Relaxed crystal structures

CsIBr2 (R-3m), relaxed in rev-vdW-DF2:
{"group": "R-3m", "cell": {"a": 6.455, "c": 12.88}, "sites": [["Cs", "3a", 0, 0, 0], ["I", "3b", 0, 0, 0.5], ["Br", "6c", 0, 0, 0.2879]]}

SiIBr3 (R3m), relaxed in rev-vdW-DF2:
{"group": "R3m", "cell": {"a": 8.389, "c": 9.242}, "sites": [["Si", "3a", 0, 0, 0], ["I", "3a", 0, 0, 0.2646], ["Br", "9b", -0.1433, 0.1433, -0.0825]]}

AuIBr2Cl2 (P-1), relaxed in rev-vdW-DF2:
{"group": "P-1", "cell": {"a": 4.236, "b": 6.945, "c": 8.434, "alpha": 61.13, "beta": 77.81, "gamma": 110.3}, "sites": [["Au", "1a", 0, 0, 0], ["I", "1b", 0, 0, 0.5], ["Cl", "2i", 0.0262, 0.2205, 0.1433], ["Br", "2i", 0.9701, 0.3472, 0.7257]]}

GaIBr2Cl2 (P2/c), relaxed in rev-vdW-DF2:
{"group": "P2/c", "cell": {"a": 5.483, "b": 5.093, "c": 15.414, "beta": 109.99}, "sites": [["I", "2a", 0, 0, 0], ["Ga", "2e", 0, 0.2532, 0.25], ["Cl", "4g", 0.8097, -0.0419, 0.3223], ["Br", "4g", 0.6653, 0.4585, 0.1375]]}

Ga2IBr4Cl3 (P2), relaxed in rev-vdW-DF2:
{"group": "P2", "cell": {"a": 7.62, "b": 5.356, "c": 8.666, "beta": 96.19}, "sites": [["Cl", "1a", 0, 0, 0], ["I", "1d", 0.5, 0.0238, 0.5], ["Ga", "2e", 0.0955, 0.7377, 0.2111], ["Cl", "2e", 0.1704, 0.0461, 0.3923], ["Br", "2e", 0.3468, 0.5401, 0.1556], ["Br", "2e", 0.8485, 0.5413, 0.2823]]}

InIBr2Cl2 (C2/m), relaxed in rev-vdW-DF2:
{"group": "C2/m", "cell": {"a": 13.883, "b": 3.907, "c": 8.471, "beta": 123.48}, "sites": [["In", "2a", 0, 0, 0], ["I", "2c", 0, 0, 0.5], ["Cl", "4i", 0.8744, 0, 0.1358], ["Br", "4i", 0.1384, 0.5, 0.2459]]}

GaIBr4Cl4 (C2), relaxed in rev-vdW-DF2:
{"group": "C2", "cell": {"a": 18.097, "b": 4.642, "c": 7.744, "beta": 98.89}, "sites": [["Ga", "2a", 0, 0.294, 0], ["I", "2b", 0, 0.0295, 0.5], ["Cl", "4c", 0.0643, 0.0137, 0.8253], ["Cl", "4c", 0.0862, 0.5077, 0.1752], ["Br", "4c", 0.2416, 0.5693, 0.8665], ["Br", "4c", 0.2397, 0.243, 0.6248]]}

GaIBr4Cl4 (P1), relaxed in rev-vdW-DF2:
{"group": "P1", "cell": {"a": 4.691, "b": 7.744, "c": 9.666, "alpha": 101.1, "beta": 108.32, "gamma": 90.19}, "sites": [["Ga", "1a", 0, 0, 0], ["I", "1a", 0.7293, 0.5017, 1.0006], ["Br", "1a", 0.2136, 0.0046, 0.5009], ["Br", "1a", 0.2147, 0.5056, 0.5025], ["Br", "1a", 0.4747, 0.7347, 0.4143], ["Br", "1a", 0.9546, 0.2759, 0.5894], ["Cl", "1a", 0.0803, 0.8192, 0.8199], ["Cl", "1a", 0.3273, 0.1786, 0.1766], ["Cl", "1a", 0.6366, 0.1689, 0.8792], ["Cl", "1a", 0.7768, 0.8352, 0.1187]]}

AlIBr4Cl4 (P1), relaxed in rev-vdW-DF2:
{"group": "P1", "cell": {"a": 4.785, "b": 7.665, "c": 9.6, "alpha": 99.37, "beta": 109.35, "gamma": 90.01}, "sites": [["Al", "1a", 0, 0, 0], ["I", "1a", 0.7389, 0.5016, 0.0008], ["Br", "1a", 0.2267, -0.0002, 0.5018], ["Br", "1a", 0.2269, 0.5007, 0.5025], ["Br", "1a", 0.4939, 0.734, 0.42], ["Br", "1a", 0.9595, 0.2673, 0.5837], ["Cl", "1a", 0.0848, 0.8269, 0.826], ["Cl", "1a", 0.3276, 0.1704, 0.1707], ["Cl", "1a", 0.6476, 0.1689, 0.8797], ["Cl", "1a", 0.7946, 0.8356, 0.1187]]}

AlCl3 (C2/m), relaxed in rev-vdW-DF2:
{"group": "C2/m", "cell": {"a": 5.946, "b": 10.291, "c": 6.129, "beta": 108.42}, "sites": [["Al", "4g", 0, 0.1665, 0], ["Cl", "4i", 0.2177, 0, 0.2307], ["Cl", "8j", 0.2522, 0.3222, 0.2284]]}
